Relaxed structures: Cu(001) on TaN-ended TaN(11−21) (ε-TaN structure)

The metal film is strained to fit the substrate, and the learned potential PET-MAD placed it. DFT then relaxed the substrate's upper half and the film's two nearest planes, with the rest of the film rigid.

The substrate's slab alone (30 N and 30 Ta atoms), relaxed in r2SCAN+rVV10:
60
Lattice="-0.8456 5.886 0 -11.8929 0 0 0 0 27.4362" pbc="T T F"
N -7.675 2.735 5.5
N -1.729 2.735 5.5
N -10.632 1.68 6.33
N -4.685 1.68 6.33
Ta -7.715 4.463 6.257
Ta -1.768 4.463 6.257
N -8.225 0.062 6.574
N -2.278 0.062 6.574
Ta -6.685 1.657 6.729
Ta -0.738 1.657 6.729
Ta -11.1 5.702 6.825
Ta -5.154 5.702 6.825
Ta -9.653 2.652 7.735
Ta -3.707 2.652 7.735
N -6.835 5.81 8.11
N -0.888 5.81 8.11
N -7.876 1.968 8.535
N -1.929 1.968 8.535
N -10.509 4.321 8.486
N -4.562 4.321 8.486
Ta -6.625 3.783 8.735
Ta -0.678 3.783 8.735
Ta -8.889 5.747 8.731
Ta -2.943 5.747 8.731
Ta -11.047 0.976 9.685
Ta -5.101 0.976 9.685
N -8.257 4.202 10.105
N -2.31 4.202 10.105
N -9.279 0.349 10.457
N -3.333 0.349 10.457
N -11.909 2.622 10.471
N -5.963 2.622 10.471
Ta -8.076 2.13 10.663
Ta -2.13 2.13 10.663
Ta -10.316 4.08 10.657
Ta -4.37 4.08 10.657
Ta -7.366 5.214 11.635
Ta -1.42 5.214 11.635
N -9.634 2.595 12.106
N -3.687 2.595 12.106
N -7.403 1.013 12.363
N -1.456 1.013 12.363
N -11.52 4.581 12.362
N -5.573 4.581 12.362
Ta -9.498 0.5 12.614
Ta -3.552 0.5 12.614
Ta -11.731 2.434 12.616
Ta -5.785 2.434 12.616
Ta -8.711 3.662 13.612
Ta -2.765 3.662 13.612
N -11.126 0.878 13.938
N -5.179 0.878 13.938
Ta -7.2 0.767 14.376
Ta -1.254 0.767 14.376
N -6.958 2.94 14.389
N -1.012 2.94 14.389
Ta -11.793 4.75 14.375
Ta -5.846 4.75 14.375
N -9.678 5.297 14.387
N -3.732 5.297 14.387

The strained film alone (44 Cu atoms), relaxed in r2SCAN+rVV10:
44
Lattice="-0.8456 5.886 0 -11.8929 0 0 0 0 27.4362" pbc="T T F"
Cu -1.893 0.508 16.64
Cu -5.213 1.043 16.64
Cu -8.533 1.578 16.64
Cu -11.854 2.113 16.64
Cu -3.281 2.648 16.64
Cu -6.602 3.183 16.64
Cu -9.922 3.718 16.64
Cu -1.349 4.253 16.64
Cu -4.67 4.788 16.64
Cu -7.99 5.324 16.64
Cu -11.311 5.859 16.64
Cu -0.232 0.24 18.39
Cu -3.553 0.775 18.39
Cu -6.873 1.31 18.39
Cu -10.194 1.845 18.39
Cu -1.621 2.381 18.39
Cu -4.941 2.916 18.39
Cu -8.262 3.451 18.39
Cu -11.582 3.986 18.39
Cu -3.01 4.521 18.39
Cu -6.33 5.056 18.39
Cu -9.65 5.591 18.39
Cu -1.891 0.509 20.188
Cu -5.212 1.044 20.188
Cu -8.532 1.579 20.188
Cu -11.853 2.114 20.188
Cu -3.28 2.649 20.188
Cu -6.6 3.184 20.188
Cu -9.921 3.719 20.188
Cu -1.348 4.254 20.188
Cu -4.669 4.789 20.188
Cu -7.989 5.324 20.188
Cu -11.309 5.86 20.188
Cu -0.231 0.241 21.968
Cu -3.552 0.776 21.968
Cu -6.872 1.311 21.968
Cu -10.192 1.847 21.968
Cu -1.62 2.381 21.968
Cu -4.94 2.917 21.968
Cu -8.261 3.452 21.968
Cu -11.581 3.987 21.968
Cu -3.009 4.522 21.968
Cu -6.329 5.057 21.968
Cu -9.649 5.592 21.968
